Relaxed surfaces of SnGd2I2 (R-3m)

Miller indices refer to the conventional cell with roughly a = 4.4 Å, c = 32.3 Å. A slab's termination, or an adsorbate's site, needn't be the most stable one. Unless it was free, the lattice is the bulk crystal's, which may come from another functional.

A (0001) slab (2 Gd, 2 I and 1 Sn atoms), relaxed in r2SCAN+rVV10:
5
Lattice="4.3969 0 0 -2.1985 3.8078 0 0 0 22.6853" pbc="T T F"
I 0 0 7.683
Gd 2.198 1.269 9.626
Sn 0 2.539 11.343
Gd 0 0 13.06
I 2.198 1.269 15.002
